Relaxed structures from a DFT study of hexafluorobutadiene adsorbed on bare TiN(100)

They can include metastable forms and reference structures, such as a clean host or a free molecule. Learned potentials proposed many of the starting structures, and made any amorphous part.

A slab (C4F6N52Ti52), relaxed in r2SCAN+rVV10 with the first 52 atoms held:
114
Lattice="10.77 0 0 0 10.77 0 0 0 27" pbc="T T F"
N 0 0 5
Ti 2.071 0.414 5
N 4.142 0.828 5
Ti 6.213 1.243 5
N 8.285 1.657 5
Ti 10.356 2.071 5
N 1.657 2.485 5
Ti 3.728 2.9 5
N 5.799 3.314 5
Ti 7.87 3.728 5
N 9.941 4.142 5
Ti 1.243 4.557 5
N 3.314 4.971 5
Ti 5.385 5.385 5
N 7.456 5.799 5
Ti 9.527 6.213 5
N 0.828 6.628 5
Ti 2.9 7.042 5
N 4.971 7.456 5
Ti 7.042 7.87 5
N 9.113 8.285 5
Ti 0.414 8.699 5
N 2.485 9.113 5
Ti 4.557 9.527 5
N 6.628 9.941 5
Ti 8.699 10.356 5
Ti 0 0 7.112
N 2.071 0.414 7.112
Ti 4.142 0.828 7.112
N 6.213 1.243 7.112
Ti 8.285 1.657 7.112
N 10.356 2.071 7.112
Ti 1.657 2.485 7.112
N 3.728 2.9 7.112
Ti 5.799 3.314 7.112
N 7.87 3.728 7.112
Ti 9.941 4.142 7.112
N 1.243 4.557 7.112
Ti 3.314 4.971 7.112
N 5.385 5.385 7.112
Ti 7.456 5.799 7.112
N 9.527 6.213 7.112
Ti 0.828 6.628 7.112
N 2.9 7.042 7.112
Ti 4.971 7.456 7.112
N 7.042 7.87 7.112
Ti 9.113 8.285 7.112
N 0.414 8.699 7.112
Ti 2.485 9.113 7.112
N 4.557 9.527 7.112
Ti 6.628 9.941 7.112
N 8.699 10.356 7.112
Ti 2.09 0.404 9.238
Ti 6.212 1.218 9.214
N 8.286 1.655 9.243
Ti 10.363 2.067 9.225
N 1.662 2.48 9.244
Ti 3.731 2.89 9.226
N 5.799 3.315 9.239
Ti 7.872 3.726 9.226
N 9.941 4.142 9.24
Ti 1.243 4.554 9.226
N 3.316 4.97 9.242
Ti 5.38 5.409 9.223
N 7.451 5.804 9.245
Ti 9.518 6.215 9.222
N 0.829 6.629 9.239
Ti 2.916 7.053 9.215
N 4.97 7.459 9.24
Ti 7.019 7.887 9.235
N 9.109 8.285 9.247
Ti 0.422 8.703 9.228
Ti 4.571 9.516 9.223
N 6.628 9.941 9.241
Ti 8.683 10.351 9.229
N 0.002 10.768 9.246
N 4.145 0.824 9.259
N 2.488 9.113 9.26
Ti 8.285 1.654 11.239
Ti 1.667 2.478 11.239
Ti 5.8 3.319 11.225
Ti 9.941 4.143 11.233
Ti 3.317 4.97 11.237
Ti 7.448 5.802 11.239
Ti 0.823 6.627 11.226
Ti 9.109 8.288 11.24
N 4.553 9.53 11.248
Ti 0.009 10.764 11.239
Ti 4.155 0.829 11.319
N 6.233 1.273 11.273
N 2.877 7.014 11.273
Ti 2.49 9.107 11.32
N 2.076 0.411 11.388
N 10.361 2.071 11.376
N 3.736 2.902 11.377
N 7.871 3.729 11.376
N 1.242 4.555 11.376
N 5.383 5.386 11.373
N 9.523 6.21 11.375
Ti 4.966 7.469 11.372
N 7.04 7.872 11.393
N 0.412 8.691 11.379
Ti 6.614 9.937 11.373
N 8.703 10.359 11.375
F 4.743 0.495 13.401
F 3.022 8.692 13.401
C 4.292 7.792 13.509
C 6.059 10.438 13.509
F 6.925 0.623 13.981
F 3.74 6.627 13.982
C 5.04 8.396 14.636
C 5.788 9.515 14.636
F 4.908 7.768 15.814
F 6.32 9.877 15.813

A slab (C4F6N52Ti52), relaxed in r2SCAN+rVV10 with the first 52 atoms held:
114
Lattice="10.77 0 0 0 10.77 0 0 0 27" pbc="T T F"
N 0 0 5
Ti 2.071 0.414 5
N 4.142 0.828 5
Ti 6.213 1.243 5
N 8.285 1.657 5
Ti 10.356 2.071 5
N 1.657 2.485 5
Ti 3.728 2.9 5
N 5.799 3.314 5
Ti 7.87 3.728 5
N 9.941 4.142 5
Ti 1.243 4.557 5
N 3.314 4.971 5
Ti 5.385 5.385 5
N 7.456 5.799 5
Ti 9.527 6.213 5
N 0.828 6.628 5
Ti 2.9 7.042 5
N 4.971 7.456 5
Ti 7.042 7.87 5
N 9.113 8.285 5
Ti 0.414 8.699 5
N 2.485 9.113 5
Ti 4.557 9.527 5
N 6.628 9.941 5
Ti 8.699 10.356 5
Ti 0 0 7.112
N 2.071 0.414 7.112
Ti 4.142 0.828 7.112
N 6.213 1.243 7.112
Ti 8.285 1.657 7.112
N 10.356 2.071 7.112
Ti 1.657 2.485 7.112
N 3.728 2.9 7.112
Ti 5.799 3.314 7.112
N 7.87 3.728 7.112
Ti 9.941 4.142 7.112
N 1.243 4.557 7.112
Ti 3.314 4.971 7.112
N 5.385 5.385 7.112
Ti 7.456 5.799 7.112
N 9.527 6.213 7.112
Ti 0.828 6.628 7.112
N 2.9 7.042 7.112
Ti 4.971 7.456 7.112
N 7.042 7.87 7.112
Ti 9.113 8.285 7.112
N 0.414 8.699 7.112
Ti 2.485 9.113 7.112
N 4.557 9.527 7.112
Ti 6.628 9.941 7.112
N 8.699 10.356 7.112
Ti 2.089 0.401 9.224
N 4.144 0.828 9.232
Ti 6.196 1.24 9.224
N 8.284 1.655 9.244
Ti 10.368 2.067 9.232
Ti 3.727 2.873 9.223
N 5.798 3.312 9.247
Ti 7.872 3.728 9.228
N 9.944 4.14 9.243
Ti 1.242 4.556 9.228
N 3.313 4.97 9.244
Ti 5.385 5.381 9.226
N 7.455 5.8 9.241
Ti 9.526 6.214 9.226
N 0.829 6.629 9.246
Ti 2.895 7.064 9.221
N 4.967 7.46 9.247
Ti 7.035 7.87 9.223
N 9.115 8.288 9.243
Ti 0.433 8.709 9.224
N 2.486 9.113 9.231
Ti 4.532 9.544 9.23
N 6.624 9.941 9.247
Ti 8.703 10.358 9.227
N 0.004 0.001 9.251
N 1.659 2.482 9.251
Ti 8.285 1.653 11.236
Ti 5.792 3.316 11.248
Ti 9.947 4.138 11.238
Ti 3.311 4.973 11.233
Ti 7.454 5.801 11.236
Ti 0.826 6.629 11.247
Ti 4.968 7.458 11.244
Ti 9.111 8.29 11.234
Ti 6.627 9.939 11.244
Ti 0 0.002 11.279
N 2.066 0.418 11.265
Ti 1.663 2.486 11.279
N 3.729 2.914 11.32
N 0.399 8.693 11.32
Ti 4.167 0.835 11.373
N 6.224 1.246 11.361
N 10.354 2.074 11.369
N 7.873 3.729 11.376
N 1.244 4.558 11.379
N 5.385 5.383 11.376
N 9.524 6.215 11.376
N 2.9 7.034 11.36
N 7.039 7.868 11.375
Ti 2.484 9.088 11.373
N 4.561 9.524 11.36
N 8.698 10.354 11.378
C 4.055 1.034 13.623
F 1.918 2.025 13.646
C 2.259 9.117 13.623
F 0.526 10.714 13.646
C 2.617 0.862 13.957
C 1.868 10.512 13.957
F 4.49 2.278 14.082
F 1.275 8.24 14.084
F 4.843 0.116 14.267
F 3.408 8.741 14.267

A slab (C4F6N52Ti52), relaxed in r2SCAN+rVV10 with the first 52 atoms held:
114
Lattice="10.77 0 0 0 10.77 0 0 0 27" pbc="T T F"
N 0 0 5
Ti 2.071 0.414 5
N 4.142 0.828 5
Ti 6.213 1.243 5
N 8.285 1.657 5
Ti 10.356 2.071 5
N 1.657 2.485 5
Ti 3.728 2.9 5
N 5.799 3.314 5
Ti 7.87 3.728 5
N 9.941 4.142 5
Ti 1.243 4.557 5
N 3.314 4.971 5
Ti 5.385 5.385 5
N 7.456 5.799 5
Ti 9.527 6.213 5
N 0.828 6.628 5
Ti 2.9 7.042 5
N 4.971 7.456 5
Ti 7.042 7.87 5
N 9.113 8.285 5
Ti 0.414 8.699 5
N 2.485 9.113 5
Ti 4.557 9.527 5
N 6.628 9.941 5
Ti 8.699 10.356 5
Ti 0 0 7.112
N 2.071 0.414 7.112
Ti 4.142 0.828 7.112
N 6.213 1.243 7.112
Ti 8.285 1.657 7.112
N 10.356 2.071 7.112
Ti 1.657 2.485 7.112
N 3.728 2.9 7.112
Ti 5.799 3.314 7.112
N 7.87 3.728 7.112
Ti 9.941 4.142 7.112
N 1.243 4.557 7.112
Ti 3.314 4.971 7.112
N 5.385 5.385 7.112
Ti 7.456 5.799 7.112
N 9.527 6.213 7.112
Ti 0.828 6.628 7.112
N 2.9 7.042 7.112
Ti 4.971 7.456 7.112
N 7.042 7.87 7.112
Ti 9.113 8.285 7.112
N 0.414 8.699 7.112
Ti 2.485 9.113 7.112
N 4.557 9.527 7.112
Ti 6.628 9.941 7.112
N 8.699 10.356 7.112
Ti 2.049 0.407 9.218
N 4.14 0.825 9.243
Ti 6.22 1.235 9.228
N 8.288 1.651 9.24
Ti 10.362 2.041 9.213
N 1.656 2.486 9.238
Ti 3.73 2.898 9.227
N 5.801 3.312 9.237
Ti 7.869 3.73 9.22
N 9.941 4.141 9.24
Ti 1.24 4.563 9.229
N 3.309 4.971 9.241
Ti 5.378 5.385 9.222
N 7.456 5.802 9.238
Ti 9.532 6.242 9.218
Ti 2.881 7.039 9.23
N 4.97 7.457 9.239
Ti 7.062 7.88 9.222
N 9.114 8.286 9.236
Ti 0.391 8.715 9.231
N 2.482 9.112 9.242
Ti 4.563 9.527 9.226
Ti 8.725 10.339 9.226
N 0.824 6.635 9.254
N 6.636 9.941 9.254
N 0.001 10.768 9.27
Ti 4.156 0.827 11.231
Ti 8.287 1.657 11.227
Ti 1.654 2.484 11.228
Ti 5.802 3.313 11.231
Ti 9.937 4.147 11.221
Ti 3.308 4.974 11.236
Ti 7.454 5.798 11.226
Ti 4.965 7.456 11.228
Ti 2.489 9.114 11.23
N 2.088 0.419 11.335
N 10.353 2.084 11.33
N 9.514 6.195 11.317
Ti 0.816 6.623 11.291
N 7.031 7.855 11.332
N 0.428 8.707 11.321
Ti 6.632 9.927 11.27
N 8.698 10.367 11.323
N 6.217 1.244 11.381
N 3.729 2.898 11.377
N 7.87 3.728 11.374
N 1.237 4.552 11.379
N 5.381 5.383 11.377
N 2.899 7.043 11.377
Ti 9.113 8.283 11.377
N 4.559 9.524 11.38
Ti 0.004 0.006 11.534
F 0.051 0.089 13.344
F 0.373 6.803 13.562
C 9.228 8.28 13.578
F 7.16 9.427 13.759
C 10.456 7.873 14.182
C 8.272 8.844 14.293
C 0.425 8.421 15.147
F 1.636 8.008 15.478
F 8.172 9.008 15.604
F 0.053 9.448 15.867

A slab (C4F6N52Ti52), relaxed in r2SCAN+rVV10 with the first 52 atoms held:
114
Lattice="10.77 0 0 0 10.77 0 0 0 27" pbc="T T F"
N 0 0 5
Ti 2.071 0.414 5
N 4.142 0.828 5
Ti 6.213 1.243 5
N 8.285 1.657 5
Ti 10.356 2.071 5
N 1.657 2.485 5
Ti 3.728 2.9 5
N 5.799 3.314 5
Ti 7.87 3.728 5
N 9.941 4.142 5
Ti 1.243 4.557 5
N 3.314 4.971 5
Ti 5.385 5.385 5
N 7.456 5.799 5
Ti 9.527 6.213 5
N 0.828 6.628 5
Ti 2.9 7.042 5
N 4.971 7.456 5
Ti 7.042 7.87 5
N 9.113 8.285 5
Ti 0.414 8.699 5
N 2.485 9.113 5
Ti 4.557 9.527 5
N 6.628 9.941 5
Ti 8.699 10.356 5
Ti 0 0 7.112
N 2.071 0.414 7.112
Ti 4.142 0.828 7.112
N 6.213 1.243 7.112
Ti 8.285 1.657 7.112
N 10.356 2.071 7.112
Ti 1.657 2.485 7.112
N 3.728 2.9 7.112
Ti 5.799 3.314 7.112
N 7.87 3.728 7.112
Ti 9.941 4.142 7.112
N 1.243 4.557 7.112
Ti 3.314 4.971 7.112
N 5.385 5.385 7.112
Ti 7.456 5.799 7.112
N 9.527 6.213 7.112
Ti 0.828 6.628 7.112
N 2.9 7.042 7.112
Ti 4.971 7.456 7.112
N 7.042 7.87 7.112
Ti 9.113 8.285 7.112
N 0.414 8.699 7.112
Ti 2.485 9.113 7.112
N 4.557 9.527 7.112
Ti 6.628 9.941 7.112
N 8.699 10.356 7.112
Ti 2.054 0.411 9.224
Ti 6.22 1.218 9.223
N 8.287 1.654 9.241
Ti 10.365 2.04 9.219
N 1.659 2.482 9.241
Ti 3.731 2.893 9.23
N 5.803 3.308 9.239
Ti 7.873 3.726 9.22
N 9.942 4.138 9.241
Ti 1.243 4.551 9.224
N 3.313 4.969 9.238
Ti 5.383 5.388 9.221
N 7.455 5.805 9.239
Ti 9.525 6.229 9.227
N 0.824 6.636 9.244
Ti 2.893 7.042 9.224
N 4.97 7.459 9.239
Ti 7.045 7.897 9.226
N 9.111 8.287 9.249
Ti 0.394 8.727 9.226
N 2.484 9.114 9.241
Ti 4.572 9.536 9.221
N 6.633 9.943 9.239
Ti 8.706 10.35 9.23
N -0.001 -0.001 9.269
N 4.139 0.827 9.251
Ti 8.289 1.655 11.23
Ti 1.658 2.479 11.233
Ti 5.802 3.315 11.228
Ti 9.937 4.152 11.227
Ti 3.315 4.97 11.232
Ti 7.456 5.794 11.227
Ti 0.827 6.622 11.232
Ti 4.965 7.458 11.228
Ti 2.475 9.116 11.228
N 2.082 0.416 11.343
Ti 4.166 0.823 11.259
N 6.22 1.253 11.347
N 10.356 2.084 11.34
N 7.034 7.851 11.319
Ti 9.105 8.295 11.288
N 0.417 8.693 11.35
N 4.543 9.52 11.336
N 8.702 10.369 11.309
N 3.732 2.901 11.378
N 7.872 3.729 11.373
N 1.242 4.556 11.377
N 5.384 5.385 11.378
N 9.525 6.21 11.375
N 2.896 7.04 11.375
Ti 6.619 9.941 11.384
Ti 0.001 0.002 11.546
F 10.769 0.023 13.351
F 8.747 8.543 13.563
C 6.647 9.726 13.584
F 4.857 0.475 13.863
C 7.482 8.709 14.145
C 5.784 10.381 14.342
C 7.223 7.757 15.042
F 8.054 6.784 15.367
F 6.08 7.653 15.688
F 5.612 10.339 15.656

The free adsorbate (C4F6), relaxed in r2SCAN+rVV10:
10
C4F6
F 1.498 2.491 -0.187
C 0.675 1.482 -0.346
F -0.134 1.663 -1.363
C 0.689 0.413 0.456
F 1.602 0.433 1.441
C -0.117 -0.796 0.455
F 0.219 -1.65 1.436
C -1.112 -1.189 -0.345
F -1.727 -2.338 -0.189
F -1.594 -0.508 -1.356

A slab (C4F6N52Ti52), relaxed in rev-vdW-DF2 with the first 52 atoms held:
114
Lattice="10.7851 0 0 0 10.7851 0 0 0 27.0378" pbc="T T F"
N 0 0 5.007
Ti 2.074 0.415 5.007
N 4.148 0.829 5.007
Ti 6.222 1.245 5.007
N 8.297 1.659 5.007
Ti 10.37 2.074 5.007
N 1.659 2.489 5.007
Ti 3.733 2.904 5.007
N 5.807 3.319 5.007
Ti 7.881 3.733 5.007
N 9.955 4.148 5.007
Ti 1.245 4.563 5.007
N 3.319 4.978 5.007
Ti 5.393 5.393 5.007
N 7.466 5.807 5.007
Ti 9.54 6.222 5.007
N 0.829 6.637 5.007
Ti 2.904 7.052 5.007
N 4.978 7.466 5.007
Ti 7.052 7.881 5.007
N 9.126 8.297 5.007
Ti 0.415 8.711 5.007
N 2.489 9.126 5.007
Ti 4.563 9.54 5.007
N 6.637 9.955 5.007
Ti 8.711 10.37 5.007
Ti 0 0 7.122
N 2.074 0.415 7.122
Ti 4.148 0.829 7.122
N 6.222 1.245 7.122
Ti 8.297 1.659 7.122
N 10.37 2.074 7.122
Ti 1.659 2.489 7.122
N 3.733 2.904 7.122
Ti 5.807 3.319 7.122
N 7.881 3.733 7.122
Ti 9.955 4.148 7.122
N 1.245 4.563 7.122
Ti 3.319 4.978 7.122
N 5.393 5.393 7.122
Ti 7.466 5.807 7.122
N 9.54 6.222 7.122
Ti 0.829 6.637 7.122
N 2.904 7.052 7.122
Ti 4.978 7.466 7.122
N 7.052 7.881 7.122
Ti 9.126 8.297 7.122
N 0.415 8.711 7.122
Ti 2.489 9.126 7.122
N 4.563 9.54 7.122
Ti 6.637 9.955 7.122
N 8.711 10.37 7.122
Ti 2.093 0.405 9.247
Ti 6.22 1.22 9.225
Ti 10.377 2.071 9.234
Ti 3.736 2.894 9.234
Ti 7.883 3.731 9.233
Ti 1.245 4.56 9.234
Ti 5.388 5.416 9.232
Ti 9.532 6.223 9.23
Ti 2.921 7.064 9.225
Ti 7.027 7.898 9.245
Ti 0.424 8.715 9.236
Ti 4.578 9.53 9.235
Ti 8.694 10.365 9.238
N 4.151 0.825 9.271
N 8.297 1.657 9.256
N 1.664 2.483 9.257
N 5.807 3.319 9.252
N 9.955 4.147 9.252
N 3.32 4.977 9.255
N 7.462 5.813 9.259
N 0.83 6.638 9.251
N 4.977 7.47 9.251
N 9.122 8.296 9.26
N 2.493 9.126 9.272
N 6.637 9.955 9.251
N 0.002 10.783 9.258
Ti 5.809 3.324 11.238
Ti 9.954 4.148 11.247
Ti 0.824 6.635 11.239
Ti 4.16 0.831 11.332
N 6.241 1.274 11.289
Ti 8.296 1.657 11.252
Ti 1.668 2.482 11.252
Ti 3.321 4.976 11.25
Ti 7.459 5.81 11.253
N 2.882 7.024 11.289
Ti 9.122 8.299 11.254
Ti 2.492 9.119 11.333
N 4.559 9.543 11.27
Ti 0.007 10.78 11.252
N 2.078 0.412 11.401
N 10.375 2.074 11.39
N 3.741 2.906 11.39
N 7.882 3.734 11.39
N 1.243 4.561 11.389
N 5.39 5.393 11.386
N 9.537 6.219 11.388
Ti 4.973 7.479 11.382
N 7.05 7.883 11.409
N 0.411 8.703 11.392
Ti 6.624 9.951 11.382
N 8.716 10.374 11.389
F 4.746 0.51 13.432
F 3.011 8.701 13.432
C 4.306 7.791 13.531
C 6.08 10.448 13.531
F 6.959 0.621 14
F 3.756 6.614 14
C 5.049 8.401 14.66
C 5.802 9.528 14.66
F 4.908 7.779 15.851
F 6.323 9.896 15.851

A slab (C4F6N52Ti52), relaxed in vdW-DF2 with the first 52 atoms held:
114
Lattice="11.0371 0 0 0 11.0371 0 0 0 27.6696" pbc="T T F"
N 0 0 5.124
Ti 2.122 0.424 5.124
N 4.245 0.849 5.124
Ti 6.367 1.274 5.124
N 8.491 1.698 5.124
Ti 10.613 2.122 5.124
N 1.698 2.547 5.124
Ti 3.821 2.972 5.124
N 5.943 3.396 5.124
Ti 8.065 3.821 5.124
N 10.188 4.245 5.124
Ti 1.274 4.67 5.124
N 3.396 5.094 5.124
Ti 5.519 5.519 5.124
N 7.641 5.943 5.124
Ti 9.763 6.367 5.124
N 0.849 6.792 5.124
Ti 2.972 7.217 5.124
N 5.094 7.641 5.124
Ti 7.217 8.065 5.124
N 9.339 8.491 5.124
Ti 0.424 8.915 5.124
N 2.547 9.339 5.124
Ti 4.67 9.763 5.124
N 6.792 10.188 5.124
Ti 8.915 10.613 5.124
Ti 0 0 7.288
N 2.122 0.424 7.288
Ti 4.245 0.849 7.288
N 6.367 1.274 7.288
Ti 8.491 1.698 7.288
N 10.613 2.122 7.288
Ti 1.698 2.547 7.288
N 3.821 2.972 7.288
Ti 5.943 3.396 7.288
N 8.065 3.821 7.288
Ti 10.188 4.245 7.288
N 1.274 4.67 7.288
Ti 3.396 5.094 7.288
N 5.519 5.519 7.288
Ti 7.641 5.943 7.288
N 9.763 6.367 7.288
Ti 0.849 6.792 7.288
N 2.972 7.217 7.288
Ti 5.094 7.641 7.288
N 7.217 8.065 7.288
Ti 9.339 8.491 7.288
N 0.424 8.915 7.288
Ti 2.547 9.339 7.288
N 4.67 9.763 7.288
Ti 6.792 10.188 7.288
N 8.915 10.613 7.288
Ti 3.828 2.939 9.448
Ti 5.508 5.551 9.447
Ti 9.754 6.364 9.449
Ti 0.462 8.922 9.444
Ti 8.88 10.611 9.447
N 0.006 0 9.483
Ti 2.178 0.394 9.454
N 4.248 0.843 9.494
Ti 6.336 1.223 9.457
N 8.483 1.691 9.489
Ti 10.619 2.124 9.455
N 1.704 2.541 9.482
N 5.943 3.392 9.482
Ti 8.069 3.804 9.454
N 10.189 4.244 9.476
Ti 1.277 4.679 9.454
N 3.397 5.1 9.493
N 7.635 5.946 9.479
N 0.855 6.798 9.479
Ti 3.001 7.269 9.456
N 5.092 7.65 9.469
Ti 7.162 8.098 9.451
N 9.336 8.49 9.482
N 2.555 9.342 9.495
Ti 4.668 9.764 9.484
N 6.783 10.185 9.468
Ti 8.495 1.692 11.531
Ti 1.699 2.559 11.51
Ti 5.942 3.392 11.504
Ti 10.186 4.246 11.517
Ti 3.402 5.11 11.524
Ti 7.643 5.929 11.509
Ti 0.84 6.792 11.507
Ti 9.334 8.486 11.502
Ti 0 11.033 11.502
N 2.117 0.427 11.59
N 6.366 1.285 11.589
N 10.614 2.118 11.642
N 3.819 2.988 11.597
N 8.063 3.817 11.643
N 1.275 4.671 11.641
N 5.525 5.507 11.596
N 9.763 6.367 11.642
N 2.962 7.21 11.588
N 7.227 8.061 11.598
N 0.412 8.912 11.594
N 4.666 9.768 11.604
N 8.932 10.609 11.594
Ti 5.123 7.646 11.76
Ti 6.795 10.169 11.758
Ti 4.242 0.862 11.888
Ti 2.536 9.336 11.884
F 4.206 0.96 13.703
F 2.429 9.323 13.7
C 5.118 7.557 13.902
C 6.889 10.212 13.898
F 7.641 0.309 14.321
F 4.354 6.434 14.329
C 5.604 8.278 14.958
C 6.414 9.488 14.957
F 5.309 7.852 16.23
F 6.703 9.922 16.227

A slab (C4F6N52Ti52), relaxed in rev-vdW-DF2 with the first 52 atoms held:
114
Lattice="10.7851 0 0 0 10.7851 0 0 0 27.0378" pbc="T T F"
N 0 0 5.007
Ti 2.074 0.415 5.007
N 4.148 0.829 5.007
Ti 6.222 1.245 5.007
N 8.297 1.659 5.007
Ti 10.37 2.074 5.007
N 1.659 2.489 5.007
Ti 3.733 2.904 5.007
N 5.807 3.319 5.007
Ti 7.881 3.733 5.007
N 9.955 4.148 5.007
Ti 1.245 4.563 5.007
N 3.319 4.978 5.007
Ti 5.393 5.393 5.007
N 7.466 5.807 5.007
Ti 9.54 6.222 5.007
N 0.829 6.637 5.007
Ti 2.904 7.052 5.007
N 4.978 7.466 5.007
Ti 7.052 7.881 5.007
N 9.126 8.297 5.007
Ti 0.415 8.711 5.007
N 2.489 9.126 5.007
Ti 4.563 9.54 5.007
N 6.637 9.955 5.007
Ti 8.711 10.37 5.007
Ti 0 0 7.122
N 2.074 0.415 7.122
Ti 4.148 0.829 7.122
N 6.222 1.245 7.122
Ti 8.297 1.659 7.122
N 10.37 2.074 7.122
Ti 1.659 2.489 7.122
N 3.733 2.904 7.122
Ti 5.807 3.319 7.122
N 7.881 3.733 7.122
Ti 9.955 4.148 7.122
N 1.245 4.563 7.122
Ti 3.319 4.978 7.122
N 5.393 5.393 7.122
Ti 7.466 5.807 7.122
N 9.54 6.222 7.122
Ti 0.829 6.637 7.122
N 2.904 7.052 7.122
Ti 4.978 7.466 7.122
N 7.052 7.881 7.122
Ti 9.126 8.297 7.122
N 0.415 8.711 7.122
Ti 2.489 9.126 7.122
N 4.563 9.54 7.122
Ti 6.637 9.955 7.122
N 8.711 10.37 7.122
Ti 2.051 0.408 9.227
Ti 6.229 1.237 9.235
Ti 10.376 2.044 9.222
Ti 3.735 2.902 9.234
Ti 7.88 3.735 9.228
Ti 1.242 4.57 9.237
Ti 5.386 5.393 9.23
Ti 9.544 6.251 9.229
Ti 2.886 7.049 9.238
Ti 7.073 7.891 9.232
N 9.127 8.298 9.249
Ti 0.391 8.727 9.242
Ti 4.569 9.541 9.234
Ti 8.738 10.352 9.237
N 4.146 0.826 9.255
N 8.3 1.653 9.253
N 1.658 2.489 9.251
N 5.809 3.316 9.251
N 9.954 4.147 9.252
N 3.314 4.978 9.254
N 7.467 5.81 9.251
N 0.825 6.644 9.265
N 4.977 7.468 9.252
N 2.485 9.124 9.255
N 6.646 9.955 9.265
N 0.001 10.783 9.285
Ti 4.16 0.828 11.243
Ti 8.298 1.66 11.241
Ti 1.657 2.49 11.241
Ti 5.809 3.317 11.245
Ti 9.95 4.152 11.234
Ti 3.314 4.981 11.249
Ti 7.463 5.806 11.24
Ti 4.973 7.466 11.241
Ti 2.493 9.126 11.243
N 2.091 0.42 11.349
N 10.367 2.088 11.344
N 9.527 6.204 11.333
Ti 0.819 6.631 11.301
N 7.041 7.867 11.349
N 0.429 8.719 11.34
Ti 6.641 9.943 11.279
N 8.709 10.381 11.342
N 6.226 1.246 11.393
N 3.734 2.902 11.39
N 7.881 3.733 11.388
N 1.239 4.558 11.391
N 5.389 5.391 11.391
N 2.903 7.052 11.39
Ti 9.126 8.294 11.391
N 4.565 9.537 11.392
Ti 0.005 0.008 11.547
F 0.051 0.1 13.367
F 0.372 6.784 13.592
C 9.243 8.281 13.608
F 7.153 9.423 13.802
C 10.469 7.863 14.218
C 8.272 8.828 14.331
C 0.422 8.396 15.203
F 1.637 7.965 15.541
F 8.163 8.961 15.657
F 0.05 9.426 15.937

A slab (C4F6N52Ti52), relaxed in vdW-DF2 with the first 52 atoms held:
114
Lattice="11.0371 0 0 0 11.0371 0 0 0 27.6696" pbc="T T F"
N 0 0 5.124
Ti 2.122 0.424 5.124
N 4.245 0.849 5.124
Ti 6.367 1.274 5.124
N 8.491 1.698 5.124
Ti 10.613 2.122 5.124
N 1.698 2.547 5.124
Ti 3.821 2.972 5.124
N 5.943 3.396 5.124
Ti 8.065 3.821 5.124
N 10.188 4.245 5.124
Ti 1.274 4.67 5.124
N 3.396 5.094 5.124
Ti 5.519 5.519 5.124
N 7.641 5.943 5.124
Ti 9.763 6.367 5.124
N 0.849 6.792 5.124
Ti 2.972 7.217 5.124
N 5.094 7.641 5.124
Ti 7.217 8.065 5.124
N 9.339 8.491 5.124
Ti 0.424 8.915 5.124
N 2.547 9.339 5.124
Ti 4.67 9.763 5.124
N 6.792 10.188 5.124
Ti 8.915 10.613 5.124
Ti 0 0 7.288
N 2.122 0.424 7.288
Ti 4.245 0.849 7.288
N 6.367 1.274 7.288
Ti 8.491 1.698 7.288
N 10.613 2.122 7.288
Ti 1.698 2.547 7.288
N 3.821 2.972 7.288
Ti 5.943 3.396 7.288
N 8.065 3.821 7.288
Ti 10.188 4.245 7.288
N 1.274 4.67 7.288
Ti 3.396 5.094 7.288
N 5.519 5.519 7.288
Ti 7.641 5.943 7.288
N 9.763 6.367 7.288
Ti 0.849 6.792 7.288
N 2.972 7.217 7.288
Ti 5.094 7.641 7.288
N 7.217 8.065 7.288
Ti 9.339 8.491 7.288
N 0.424 8.915 7.288
Ti 2.547 9.339 7.288
N 4.67 9.763 7.288
Ti 6.792 10.188 7.288
N 8.915 10.613 7.288
Ti 2.091 0.415 9.448
Ti 10.62 2.081 9.443
Ti 8.064 3.824 9.444
Ti 5.51 5.52 9.447
N 4.243 0.845 9.483
Ti 6.376 1.264 9.454
N 8.494 1.691 9.48
N 1.697 2.547 9.477
Ti 3.823 2.969 9.452
N 5.945 3.394 9.477
N 10.187 4.243 9.48
Ti 1.27 4.678 9.456
N 3.391 5.095 9.48
N 7.641 5.946 9.476
Ti 9.772 6.407 9.453
N 0.844 6.8 9.492
Ti 2.946 7.213 9.458
N 5.093 7.643 9.48
Ti 7.246 8.079 9.454
N 9.34 8.492 9.472
Ti 0.392 8.937 9.471
N 2.543 9.337 9.482
Ti 4.677 9.764 9.452
N 6.801 10.188 9.492
Ti 8.951 10.589 9.464
N 0.001 11.035 9.495
Ti 4.259 0.849 11.512
Ti 8.492 1.696 11.509
Ti 1.696 2.549 11.509
Ti 5.947 3.395 11.514
Ti 10.18 4.247 11.501
Ti 3.393 5.098 11.519
Ti 7.637 5.942 11.506
Ti 5.087 7.64 11.509
Ti 2.55 9.34 11.511
Ti 6.791 10.172 11.548
N 2.137 0.43 11.606
N 6.369 1.275 11.648
N 10.61 2.133 11.602
N 3.822 2.97 11.644
N 8.065 3.82 11.642
N 1.268 4.665 11.647
N 5.515 5.516 11.644
N 9.748 6.346 11.586
Ti 0.839 6.78 11.581
N 2.973 7.218 11.646
N 7.207 8.05 11.604
N 0.438 8.929 11.595
N 4.672 9.761 11.648
N 8.916 10.623 11.603
Ti 9.342 8.494 11.69
Ti 0.01 0.015 11.86
F 0.057 0.089 13.705
F 0.375 6.954 13.897
C 9.471 8.459 13.955
F 7.345 9.566 14.163
C 10.708 8.051 14.56
C 8.495 8.977 14.688
C 0.427 8.57 15.535
F 1.665 8.137 15.853
F 8.388 9.1 16.035
F 0.061 9.602 16.299
